Relaxed structures from a DFT study of these cases:
- the reaction O-H* + Ru(EtCp)2 → O-Ru(EtCp)* + EtCpH (Ru(EtCp)2 = bis(ethylcyclopentadienyl)ruthenium) at a full inhibitor layer of acetic acid (bound by AcOH + OH* → C2H3O2* + H2O; 6.7 per nm²), less one molecule per cell, on amorphous HfO2 with 6.7 OH per nm²
- the reaction [C2H3O2]* + Ru(EtCp)2 → EtCp* + [C2H3O2]Ru(EtCp)* (Ru(EtCp)2 = bis(ethylcyclopentadienyl)ruthenium) at a full inhibitor layer of acetic acid (bound by AcOH + OH* → C2H3O2* + H2O; 6.7 per nm²), less one molecule per cell, on amorphous HfO2 with 6.7 OH per nm²
- bis(ethylcyclopentadienyl)ruthenium adsorbed on a full inhibitor layer of acetic acid (bound by AcOH + OH* → C2H3O2* + H2O; 6.7 per nm²), less one molecule per cell, on amorphous HfO2 with 6.7 OH per nm²
- bis(ethylcyclopentadienyl)ruthenium adsorbed on a full inhibitor layer of acetic acid (bound by AcOH + OH* → C2H3O2* + H2O; 6.7 per nm²) on amorphous HfO2 with 6.7 OH per nm²

They can include metastable forms and reference structures, such as a clean host or a free molecule. Learned potentials proposed many of the starting structures, and made any amorphous part.

A slab (C28H46Hf28O70Ru), relaxed in r2SCAN+rVV10 with the first 49 atoms held:
173
Lattice="11.0452 0 0 -0.3012 10.8186 0 0 0 35" pbc="T T F"
H 3.936 6.808 6
O 4.147 7.473 6.655
H 0.503 1.544 7.021
H 2.618 3.776 7.005
O 1.034 0.885 7.479
O 1.971 3.436 7.627
H 6.892 8.544 7.691
O 1.544 9.102 7.87
O 9.528 8.735 8.066
Hf 3.057 7.979 8.209
H 4.377 10.627 8.22
O 2.018 6.307 8.3
O 4.565 9.685 8.311
O 6.901 8.257 8.61
Hf -0.088 9.996 8.559
O 10.165 4.413 8.75
Hf 2.333 1.742 8.914
O 4.261 1.958 8.916
Hf 1.026 4.792 8.981
H 6.879 6.044 8.958
O 9.872 0.572 9.287
O 6.962 5.309 9.578
O 7.571 2.533 9.751
Hf 8.725 8.243 9.782
O 1.72 0.124 9.932
Hf 5.617 9.168 10.042
O 1.548 3.061 10.13
Hf 8.717 4.309 10.109
O 3.958 7.954 10.117
Hf 5.618 2.347 10.356
O 9.403 6.454 10.389
O 10.53 9.066 10.431
O 5.564 0.263 10.567
Hf 8.797 1.012 10.78
O 7.66 9.826 10.836
O 0.983 5.385 10.872
O 5.046 4.194 10.951
O 6.887 7.56 10.973
O 9.74 2.813 11.216
Hf 6.206 5.764 11.69
O 1.466 8.172 11.661
Hf 0.733 10.249 11.7
Hf -0.152 6.857 11.828
Hf 0.517 3.438 11.92
O 7.726 4.499 11.956
O 4.279 2.079 12.061
O 6.846 1.814 12.203
Hf 3.387 7.977 12.179
O 5.192 9.052 12.168
O 9.979 0.177 12.211
O 1.003 1.497 12.331
O 4.171 6.111 12.333
O 2.801 10.162 12.546
O 10.298 5.014 12.575
Hf 5.198 0.303 12.66
Hf 4.013 3.999 12.677
O 9.393 8.094 12.783
Hf 7.388 8.68 12.782
O 2.136 3.887 13.332
O 6.758 6.823 13.469
O 6.678 10.456 13.509
Hf 7.349 3.118 13.691
O 5.607 4.138 13.736
O 0.402 9.895 13.684
Hf 10.718 1.047 13.931
O 0.425 6.823 13.899
O 8.774 1.704 14.216
O 10.956 3.094 14.222
O 3.003 8.109 14.227
O 4.297 0.386 14.531
Hf 10.233 5.082 14.543
Hf 2.21 10.046 14.629
O 8.255 4.629 14.797
Hf 10.117 8.602 14.859
O 7.925 8.743 14.87
O 1.557 1.163 15.046
Hf 7.929 0.12 15.219
O 6.483 1.827 15.248
Hf 1.769 3.171 15.259
O 9.626 10.558 15.293
Hf 7.403 6.597 15.391
O 9.417 6.729 15.379
Hf 1.85 6.849 15.393
O 3.406 5.561 15.47
O 0.823 4.998 15.749
O 0.986 8.679 15.759
O 3.782 2.911 15.998
O 5.663 7.878 16.071
O 5.81 10.086 16.227
Hf 4.896 1.213 16.255
O 6.231 5.21 16.531
O 3.047 10.341 16.683
C 5.681 8.909 16.756
Hf 4.292 4.714 16.963
O 9.693 8.611 17.116
H 6.829 4.773 17.217
O 8.212 0.674 17.274
O 1.058 2.762 17.256
O 7.921 7.256 17.406
O 1.928 7.035 17.566
C 2.823 0.142 17.708
H 0.737 0.211 17.712
C 8.927 7.919 17.82
O 6.203 1.283 18.04
O 3.464 1.12 18.136
H 1.072 9.442 18.077
C 7.437 1.063 18.191
C 1.493 3.443 18.226
O 2.503 4.192 18.156
O 3.936 6.37 18.261
C 5.597 8.883 18.252
C 1.226 10.504 18.263
C 2.796 6.893 18.46
O 7.409 4.198 18.627
H 5.547 7.868 18.626
H 6.489 9.382 18.637
H 4.741 9.473 18.589
O 5.212 3.829 18.662
C 6.351 3.992 19.239
C 9.207 7.825 19.298
H 1.161 10.77 19.317
H 10.828 3.907 19.37
C 8.068 1.249 19.541
H 8.655 2.168 19.499
C 0.728 3.375 19.514
H 9.686 6.86 19.481
H 9.874 8.622 19.62
H 8.752 0.422 19.737
H 0.482 2.337 19.74
C 2.482 7.396 19.836
H 8.277 7.835 19.866
H 1.407 7.484 19.973
H 2.921 8.391 19.96
H 7.329 1.339 20.334
H 1.283 3.829 20.331
H 5.327 0.491 20.371
H 3.092 1.892 20.648
H 2.925 6.743 20.587
C 6.313 3.952 20.744
C 4.521 0.229 21.039
H 6.821 9.712 20.974
H 5.757 3.077 21.086
H 5.762 4.833 21.086
C 3.317 0.982 21.182
H 7.316 3.969 21.167
H 4.987 8.053 21.241
C 6.603 9.275 21.949
C 4.144 9.895 21.89
C 5.157 8.801 22.027
C 2.476 0.296 22.11
H 7.294 8.446 22.103
H 1.494 0.611 22.431
C 2.867 9.94 22.543
H 6.796 10.04 22.704
H 4.984 8.288 22.978
Ru 4.312 0.874 23.122
H 2.499 9.202 23.241
H 6.957 2.114 23.322
H 4.81 3.75 23.332
C 6.044 1.962 23.878
C 4.909 2.829 23.885
C 5.759 0.864 24.747
C 3.93 2.264 24.757
H 6.419 0.039 24.972
H 2.959 2.687 24.968
H 1.641 10.662 25.219
C 4.447 1.041 25.295
C 2.27 0.132 26.219
H 3.879 9.951 26.165
C 3.791 0.146 26.299
H 1.851 1.116 26.436
H 1.547 10.249 26.94
H 4.098 0.46 27.304

A slab (C28H46Hf28O70Ru), relaxed in r2SCAN+rVV10 with the first 49 atoms held:
173
Lattice="11.0452 0 0 -0.3012 10.8186 0 0 0 35" pbc="T T F"
H 3.936 6.808 6
O 4.147 7.473 6.655
H 0.503 1.544 7.021
H 2.618 3.776 7.005
O 1.034 0.885 7.479
O 1.971 3.436 7.627
H 6.892 8.544 7.691
O 1.544 9.102 7.869
O 9.528 8.735 8.066
Hf 3.057 7.979 8.209
H 4.377 10.627 8.22
O 2.018 6.307 8.3
O 4.565 9.685 8.311
O 6.901 8.257 8.61
Hf -0.088 9.996 8.559
O 10.165 4.413 8.75
Hf 2.333 1.742 8.914
O 4.261 1.958 8.916
Hf 1.026 4.792 8.981
H 6.879 6.044 8.958
O 9.872 0.572 9.287
O 6.962 5.309 9.578
O 7.571 2.533 9.751
Hf 8.725 8.243 9.782
O 1.72 0.124 9.932
Hf 5.617 9.168 10.042
O 1.548 3.061 10.13
Hf 8.717 4.309 10.109
O 3.958 7.954 10.117
Hf 5.618 2.347 10.356
O 9.403 6.454 10.389
O 10.53 9.066 10.431
O 5.564 0.263 10.567
Hf 8.797 1.012 10.78
O 7.66 9.826 10.836
O 0.983 5.385 10.872
O 5.046 4.194 10.951
O 6.887 7.56 10.973
O 9.74 2.813 11.216
Hf 6.206 5.764 11.69
O 1.466 8.172 11.661
Hf 0.733 10.249 11.7
Hf -0.152 6.857 11.828
Hf 0.517 3.438 11.92
O 7.726 4.499 11.956
O 4.279 2.079 12.061
O 6.846 1.814 12.203
Hf 3.387 7.977 12.179
O 5.192 9.052 12.168
O 9.98 0.181 12.216
O 1.004 1.497 12.327
O 4.171 6.111 12.334
O 10.297 5.014 12.572
O 2.801 10.156 12.551
Hf 5.201 0.303 12.662
Hf 4.011 4 12.672
O 9.395 8.094 12.784
Hf 7.391 8.683 12.778
O 2.134 3.887 13.322
O 6.753 6.829 13.469
O 6.682 10.456 13.507
Hf 7.343 3.112 13.694
O 5.599 4.134 13.738
O 0.405 9.898 13.687
Hf 10.734 1.057 13.939
O 0.423 6.818 13.901
O 8.784 1.712 14.219
O -0.078 3.102 14.229
O 3.005 8.088 14.235
O 4.308 0.361 14.534
Hf 10.213 5.077 14.542
Hf 2.209 10.052 14.633
O 8.243 4.631 14.797
Hf 10.116 8.605 14.861
O 7.928 8.75 14.868
O 1.578 1.187 15.038
Hf 7.937 0.122 15.215
O 6.477 1.812 15.222
Hf 1.788 3.221 15.268
O 9.635 10.561 15.296
Hf 7.398 6.609 15.388
O 9.41 6.733 15.378
Hf 1.836 6.839 15.386
O 3.312 5.422 15.475
O 0.777 4.999 15.77
O 0.986 8.673 15.761
O 3.796 2.87 16.07
O 5.656 7.894 16.072
Hf 4.909 1.189 16.263
O 5.834 10.096 16.267
O 6.218 5.21 16.502
O 3.037 10.354 16.681
C 5.68 8.911 16.776
Hf 4.302 4.688 16.983
O 9.688 8.618 17.123
H 6.833 4.814 17.205
O 8.233 0.723 17.257
O 1.115 2.77 17.278
O 7.899 7.283 17.397
O 1.854 7.003 17.565
C 2.843 0.106 17.747
H 0.755 0.155 17.671
C 8.898 7.95 17.823
O 6.241 1.413 17.992
C 7.476 1.201 18.146
O 3.917 6.415 18.144
H 1.086 9.411 18.113
O 3.524 1.026 18.237
O 2.559 4.168 18.23
C 1.55 3.414 18.271
C 5.567 8.877 18.27
C 1.228 10.48 18.27
C 2.754 6.848 18.422
O 7.457 4.387 18.601
H 4.636 9.361 18.577
H 5.609 7.866 18.653
H 6.375 9.482 18.686
O 5.268 3.996 18.766
H 8.752 2.394 19.318
C 6.42 4.26 19.271
C 9.116 7.903 19.314
H 1.117 10.779 19.312
C 8.127 1.511 19.461
H -0.033 4.036 19.509
C 0.788 3.312 19.558
H 9.429 6.888 19.575
H 9.877 8.616 19.623
H 8.777 0.682 19.745
H 0.348 2.322 19.659
C 2.47 7.19 19.848
H 8.175 8.086 19.836
H 1.447 7.537 19.975
H 5.036 0.931 20.161
H 7.394 1.718 20.235
H 3.175 7.953 20.185
H 1.42 3.551 20.409
H 2.656 6.302 20.455
C 6.446 4.466 20.763
H 5.966 5.427 20.972
H 7.467 4.487 21.137
H 2.816 0.861 21.275
C 4.984 0.872 21.254
H 5.861 3.697 21.266
H 7.144 10.059 21.258
H 3.534 2.46 21.377
H 5.788 1.512 21.63
C 6.224 9.618 21.615
C 3.643 1.426 21.71
C 4.959 10.287 21.694
H 6.844 7.528 22.138
C 6.067 8.276 22.081
C 4.023 9.342 22.227
H 2.977 9.532 22.417
C 4.702 8.106 22.465
H 7.896 1.38 22.691
H 3.547 1.391 22.798
H 4.259 7.203 22.857
H 8.066 3.082 23.153
C 7.972 2.066 23.538
Ru 5.597 9.661 23.697
H 5.86 2.294 23.926
H 8.894 1.83 24.074
C 6.755 1.938 24.446
H 8.209 10.365 24.787
C 6.506 0.543 24.93
C 7.167 10.308 25.062
H 6.881 2.597 25.314
C 5.256 0.03 25.405
H 4.327 0.579 25.435
C 6.515 9.162 25.613
H 6.979 8.211 25.828
C 5.145 9.497 25.827
H 4.386 8.846 26.233

A slab (C28H46Hf28O70Ru), relaxed in r2SCAN+rVV10 with the first 49 atoms held:
173
Lattice="11.0452 0 0 -0.3012 10.8186 0 0 0 35" pbc="T T F"
H 3.936 6.808 6
O 4.147 7.473 6.655
H 0.503 1.544 7.021
H 2.618 3.776 7.005
O 1.034 0.885 7.479
O 1.971 3.436 7.627
H 6.892 8.544 7.691
O 1.544 9.102 7.869
O 9.528 8.735 8.066
Hf 3.057 7.979 8.209
H 4.377 10.627 8.22
O 2.018 6.307 8.3
O 4.565 9.685 8.311
O 6.901 8.257 8.61
Hf -0.088 9.996 8.559
O 10.165 4.413 8.75
Hf 2.333 1.742 8.914
O 4.261 1.958 8.916
Hf 1.026 4.792 8.981
H 6.879 6.044 8.958
O 9.872 0.572 9.287
O 6.962 5.309 9.578
O 7.571 2.533 9.751
Hf 8.725 8.243 9.782
O 1.72 0.124 9.932
Hf 5.617 9.168 10.042
O 1.548 3.061 10.13
Hf 8.717 4.309 10.109
O 3.958 7.954 10.117
Hf 5.618 2.347 10.356
O 9.403 6.454 10.389
O 10.53 9.066 10.431
O 5.564 0.263 10.567
Hf 8.797 1.012 10.78
O 7.66 9.826 10.836
O 0.983 5.385 10.872
O 5.046 4.194 10.951
O 6.887 7.56 10.973
O 9.74 2.813 11.216
Hf 6.206 5.764 11.69
O 1.466 8.172 11.661
Hf 0.733 10.249 11.7
Hf -0.152 6.857 11.828
Hf 0.517 3.438 11.92
O 7.726 4.499 11.956
O 4.279 2.079 12.061
O 6.846 1.814 12.203
Hf 3.387 7.977 12.179
O 5.192 9.052 12.168
O 9.977 0.176 12.213
O 1.002 1.497 12.33
O 4.172 6.111 12.334
O 2.802 10.162 12.547
O 10.298 5.013 12.574
Hf 5.198 0.302 12.661
Hf 4.012 3.999 12.678
O 9.394 8.094 12.783
Hf 7.389 8.681 12.781
O 2.135 3.884 13.33
O 6.759 6.823 13.468
O 6.678 10.457 13.509
Hf 7.349 3.117 13.692
O 5.606 4.134 13.738
O 0.403 9.895 13.684
Hf 10.719 1.048 13.932
O 0.429 6.821 13.897
O 8.774 1.704 14.218
O 10.956 3.095 14.223
O 3.005 8.108 14.228
O 4.299 0.382 14.533
Hf 10.233 5.081 14.543
Hf 2.21 10.048 14.629
O 8.256 4.63 14.795
Hf 10.118 8.603 14.859
O 7.927 8.744 14.869
O 1.558 1.165 15.045
Hf 7.929 0.119 15.22
O 6.484 1.824 15.255
Hf 1.77 3.176 15.26
O 9.627 10.558 15.295
Hf 7.407 6.598 15.388
O 9.42 6.729 15.378
Hf 1.851 6.848 15.39
O 3.397 5.541 15.452
O 0.819 4.999 15.752
O 0.987 8.677 15.758
O 3.781 2.901 15.997
O 5.665 7.87 16.063
O 5.81 10.077 16.223
Hf 4.896 1.208 16.261
O 6.236 5.207 16.52
O 3.045 10.345 16.684
C 5.682 8.901 16.75
Hf 4.297 4.709 16.947
O 9.694 8.611 17.117
H 6.836 4.756 17.194
O 8.208 0.661 17.278
O 1.062 2.761 17.261
O 7.923 7.254 17.405
O 1.947 7.04 17.565
C 2.815 0.138 17.71
H 0.728 0.193 17.679
C 8.931 7.915 17.82
O 6.197 1.255 18.049
O 2.513 4.193 18.144
H 1.068 9.432 18.065
C 7.431 1.034 18.199
O 3.455 1.111 18.151
C 1.514 3.432 18.23
O 3.955 6.363 18.244
C 5.597 8.87 18.246
C 1.211 10.496 18.247
C 2.82 6.892 18.453
O 5.221 3.801 18.628
O 7.42 4.162 18.6
H 5.563 7.855 18.619
H 4.728 9.443 18.579
H 6.478 9.385 18.637
C 6.359 3.957 19.208
C 9.215 7.815 19.297
H 1.124 10.765 19.299
H 10.902 3.912 19.443
H 8.635 2.128 19.53
C 0.785 3.342 19.538
H 9.708 6.854 19.471
C 8.055 1.202 19.555
H 9.874 8.617 19.624
H 8.746 0.379 19.739
H 0.508 2.306 19.737
C 2.524 7.39 19.834
H 8.287 7.808 19.867
H 1.456 7.543 19.969
H 3.029 8.35 19.982
H 7.311 1.272 20.345
H 5.302 0.312 20.392
H 1.381 3.75 20.352
H 2.972 1.558 20.641
H 2.921 6.696 20.574
C 6.315 3.905 20.711
H 5.745 3.033 21.037
H 6.897 9.647 21.001
C 4.517 0.01 21.069
H 7.315 3.901 21.14
H 5.776 4.79 21.061
C 3.262 0.681 21.199
H 5.166 7.898 21.363
C 6.723 9.236 21.996
C 4.231 9.706 21.964
C 5.31 8.681 22.121
H 7.466 8.455 22.167
C 2.179 10.792 22.164
H 1.48 0.223 22.486
C 2.963 9.691 22.636
H 6.884 10.039 22.718
H 1.634 2.706 22.952
Ru 4.276 0.725 23.118
H 4.586 3.622 23.13
H 5.186 8.192 23.092
H 6.829 2.134 23.224
H 2.292 4.265 23.441
H 2.66 8.969 23.38
C 5.93 1.961 23.797
C 4.74 2.754 23.752
C 1.727 3.399 23.79
H 0.73 3.745 24.07
C 5.718 0.903 24.735
C 3.781 2.19 24.655
H 6.427 0.133 25
C 2.417 2.722 24.968
C 4.396 1.044 25.259
H 1.8 1.899 25.338
H 2.501 3.436 25.798
H 3.928 0.396 25.987

A slab (C14H28Hf28O70), relaxed in r2SCAN+rVV10 with the first 49 atoms held:
140
Lattice="11.0452 0 0 -0.3012 10.8186 0 0 0 30" pbc="T T F"
H 3.936 6.808 6
O 4.147 7.473 6.655
H 0.503 1.544 7.021
H 2.618 3.776 7.005
O 1.034 0.885 7.479
O 1.971 3.436 7.627
H 6.892 8.544 7.691
O 1.544 9.102 7.87
O 9.528 8.735 8.066
Hf 3.057 7.979 8.209
H 4.377 10.627 8.22
O 2.018 6.307 8.3
O 4.565 9.685 8.312
O 6.901 8.257 8.61
Hf -0.088 9.996 8.559
O 10.165 4.413 8.75
Hf 2.333 1.742 8.914
O 4.261 1.958 8.916
Hf 1.026 4.792 8.981
H 6.879 6.044 8.958
O 9.872 0.572 9.287
O 6.962 5.309 9.578
O 7.571 2.533 9.751
Hf 8.725 8.243 9.782
O 1.72 0.124 9.932
Hf 5.617 9.168 10.042
O 1.548 3.061 10.13
Hf 8.717 4.309 10.109
O 3.958 7.954 10.117
Hf 5.618 2.347 10.356
O 9.403 6.454 10.389
O 10.53 9.066 10.431
O 5.564 0.263 10.567
Hf 8.797 1.012 10.78
O 7.66 9.826 10.836
O 0.983 5.385 10.872
O 5.046 4.194 10.951
O 6.887 7.56 10.973
O 9.74 2.813 11.216
Hf 6.206 5.764 11.69
O 1.466 8.172 11.661
Hf 0.733 10.249 11.7
Hf -0.152 6.857 11.828
Hf 0.517 3.438 11.92
O 7.726 4.499 11.956
O 4.279 2.079 12.061
O 6.846 1.814 12.203
Hf 3.387 7.977 12.179
O 5.192 9.052 12.168
O 9.976 0.177 12.214
O 1 1.495 12.327
O 4.173 6.111 12.335
O 2.801 10.16 12.546
O 10.298 5.014 12.573
Hf 5.2 0.303 12.662
Hf 4.012 4 12.677
O 9.395 8.093 12.784
Hf 7.39 8.681 12.781
O 2.134 3.883 13.325
O 6.759 6.823 13.469
O 6.682 10.456 13.508
Hf 7.347 3.114 13.694
O 5.604 4.131 13.741
O 0.402 9.894 13.684
Hf 10.721 1.049 13.933
O 0.429 6.82 13.899
O 8.775 1.706 14.222
O 10.957 3.097 14.222
O 3.005 8.104 14.23
O 4.302 0.371 14.533
Hf 10.23 5.08 14.542
Hf 2.209 10.049 14.63
O 8.255 4.63 14.792
Hf 10.118 8.603 14.86
O 7.929 8.744 14.87
O 1.559 1.169 15.038
Hf 7.93 0.118 15.221
O 6.48 1.817 15.248
Hf 1.772 3.185 15.258
O 9.629 10.559 15.297
O 3.38 5.512 15.441
Hf 7.408 6.6 15.389
O 9.42 6.73 15.379
Hf 1.85 6.845 15.389
O 0.811 4.999 15.757
O 0.987 8.674 15.761
O 3.779 2.886 16.004
O 5.665 7.866 16.068
O 5.809 10.072 16.219
Hf 4.896 1.201 16.263
O 6.244 5.203 16.518
O 3.034 10.361 16.681
C 5.678 8.899 16.751
Hf 4.305 4.697 16.936
O 9.697 8.609 17.12
H 6.841 4.753 17.196
O 8.208 0.642 17.286
O 1.079 2.749 17.26
O 7.923 7.257 17.407
O 1.948 7.043 17.57
C 2.818 0.132 17.729
H 0.731 0.175 17.667
C 8.93 7.918 17.822
O 6.192 1.256 18.027
O 2.52 4.197 18.131
H 1.069 9.428 18.087
C 7.416 1.004 18.2
O 3.474 1.079 18.198
C 1.538 3.414 18.229
O 3.968 6.362 18.209
C 5.578 8.876 18.247
C 1.209 10.494 18.255
C 2.83 6.875 18.444
O 5.221 3.802 18.624
O 7.421 4.152 18.604
H 5.536 7.861 18.62
H 6.455 9.389 18.646
H 4.707 9.453 18.567
C 6.358 3.951 19.208
C 9.206 7.825 19.301
H 1.103 10.785 19.299
H 9.595 6.823 19.502
C 7.994 1.117 19.58
H 8.521 2.073 19.635
H 0.338 2.344 19.637
C 0.845 3.303 19.552
H 0.083 4.087 19.593
H 9.939 8.568 19.608
H 8.721 0.321 19.738
C 2.543 7.283 19.856
H 1.602 7.82 19.931
H 8.282 7.926 19.871
H 3.366 7.887 20.239
H 7.215 1.098 20.338
H 1.548 3.452 20.368
H 2.503 6.374 20.461
C 6.309 3.899 20.712
H 5.727 3.035 21.034
H 7.307 3.881 21.144
H 5.779 4.788 21.061

A slab (C28H46Hf28O70Ru), relaxed in r2SCAN+rVV10 with the first 49 atoms held:
173
Lattice="11.0452 0 0 -0.3012 10.8186 0 0 0 35" pbc="T T F"
H 3.936 6.808 6
O 4.147 7.473 6.655
H 0.503 1.544 7.021
H 2.618 3.776 7.005
O 1.034 0.885 7.479
O 1.971 3.436 7.627
H 6.892 8.544 7.691
O 1.544 9.102 7.869
O 9.528 8.735 8.066
Hf 3.057 7.979 8.209
H 4.377 10.627 8.22
O 2.018 6.307 8.3
O 4.565 9.685 8.311
O 6.901 8.257 8.61
Hf -0.088 9.996 8.559
O 10.165 4.413 8.75
Hf 2.333 1.742 8.914
O 4.261 1.958 8.916
Hf 1.026 4.792 8.981
H 6.879 6.044 8.958
O 9.872 0.572 9.287
O 6.962 5.309 9.578
O 7.571 2.533 9.751
Hf 8.725 8.243 9.782
O 1.72 0.124 9.932
Hf 5.617 9.168 10.042
O 1.548 3.061 10.13
Hf 8.717 4.309 10.109
O 3.958 7.954 10.117
Hf 5.618 2.347 10.356
O 9.403 6.454 10.389
O 10.53 9.066 10.431
O 5.564 0.263 10.567
Hf 8.797 1.012 10.78
O 7.66 9.826 10.836
O 0.983 5.385 10.872
O 5.046 4.194 10.951
O 6.887 7.56 10.973
O 9.74 2.813 11.216
Hf 6.206 5.764 11.69
O 1.466 8.172 11.661
Hf 0.733 10.249 11.7
Hf -0.152 6.857 11.828
Hf 0.517 3.438 11.92
O 7.726 4.499 11.956
O 4.279 2.079 12.061
O 6.846 1.814 12.203
Hf 3.387 7.977 12.179
O 5.192 9.052 12.168
O 9.959 0.161 12.204
O 0.989 1.49 12.314
O 4.184 6.106 12.362
O 2.815 10.17 12.545
O 10.303 5.036 12.586
Hf 5.185 0.298 12.671
Hf 4.03 3.978 12.676
O 9.394 8.091 12.759
Hf 7.4 8.674 12.77
O 2.154 3.878 13.314
O 6.803 6.801 13.45
O 6.67 10.446 13.518
Hf 7.374 3.13 13.669
O 0.397 9.88 13.67
O 5.603 4.094 13.78
Hf 10.664 1.034 13.908
O 0.429 6.867 13.934
O 10.902 3.095 14.14
O 3.004 8.126 14.245
O 8.735 1.692 14.253
O 4.289 0.482 14.538
Hf 10.277 5.116 14.552
Hf 2.211 10.074 14.625
O 8.266 4.643 14.795
O 7.956 8.729 14.845
Hf 10.147 8.607 14.855
O 1.475 1.113 14.994
Hf 7.883 0.074 15.242
Hf 1.716 3.088 15.184
O 6.512 1.801 15.307
O 9.596 10.563 15.285
Hf 7.442 6.641 15.387
O 9.439 6.741 15.395
Hf 1.854 6.896 15.537
O 0.965 4.97 15.625
O 1.033 8.758 15.789
O 5.702 7.776 15.856
O 3.586 2.949 16.016
O 5.688 9.979 16.149
O 3.507 5.968 16.16
Hf 4.868 1.349 16.285
C 5.349 8.789 16.49
O 6.311 5.22 16.697
O 2.937 10.668 16.675
H 8.415 3.046 16.944
O 9.728 8.673 17.04
O 0.678 2.69 17.058
C 6.638 4.133 17.255
O 8.069 0.41 17.393
O 7.893 7.423 17.411
H 3.44 8.544 17.412
O 5.689 3.326 17.545
Hf 3.903 4.615 17.455
C 8.031 3.797 17.64
H 8.683 4.669 17.631
O 1.422 6.911 17.628
H 0.347 10.794 17.623
C 4.491 8.581 17.697
C 2.719 0.343 17.764
C 8.904 8.102 17.785
O 5.997 0.825 18.131
C 1.004 3.246 18.133
O 10.571 5.811 18.11
H 4.713 7.608 18.122
C 7.226 0.621 18.309
O 3.318 1.303 18.278
O 2.036 3.978 18.259
H 1.25 9.466 18.276
C 1.174 10.556 18.3
C 0.561 6.395 18.436
H 4.617 9.385 18.42
H 8.013 3.35 18.634
H 10.491 2.205 19.144
O 4.418 5.244 19.17
H 1.269 0.119 19.299
C 0.125 3.035 19.327
H 5.906 6.947 19.254
C 9.113 8.29 19.264
H 10.093 8.727 19.445
H 10.597 3.957 19.461
H 8.35 8.968 19.644
C 7.723 0.669 19.731
H 8.772 0.394 19.792
H 9.016 7.34 19.784
H 5.217 1.998 19.872
C 0.942 6.544 19.894
H 7.586 1.686 20.108
H 2.782 3.059 20.073
H 1.881 6.007 20.06
H 1.124 7.594 20.127
H 0.716 2.861 20.226
H 7.759 5.303 20.201
H 3.439 7.716 20.198
C 6.23 7.003 20.285
H 7.114 0.014 20.358
H 6.846 7.906 20.401
H 0.159 6.159 20.547
C 4.827 2.504 20.741
C 6.916 5.74 20.722
C 3.5 3.03 20.873
H 4.361 8.969 20.984
Ru 5.008 4.672 21.105
C 3.951 7.958 21.136
C 5.098 7.024 21.282
C 5.489 2.752 21.976
H 1.461 4.6 21.963
C 6.658 5.549 22.105
H 2.157 8.67 22.116
H 6.502 2.473 22.225
C 3.316 3.585 22.157
C 2.973 7.969 22.299
C 5.506 6.344 22.437
H 2.536 6.979 22.445
H 0.963 2.223 22.635
C 2.046 4.105 22.742
C 4.57 3.431 22.841
H 7.215 4.935 22.799
H 3.462 8.268 23.229
C 1.22 2.982 23.377
H 5.019 6.368 23.402
H 2.272 4.863 23.497
H 0.293 3.371 23.803
H 4.773 3.756 23.852
H 1.78 2.487 24.173
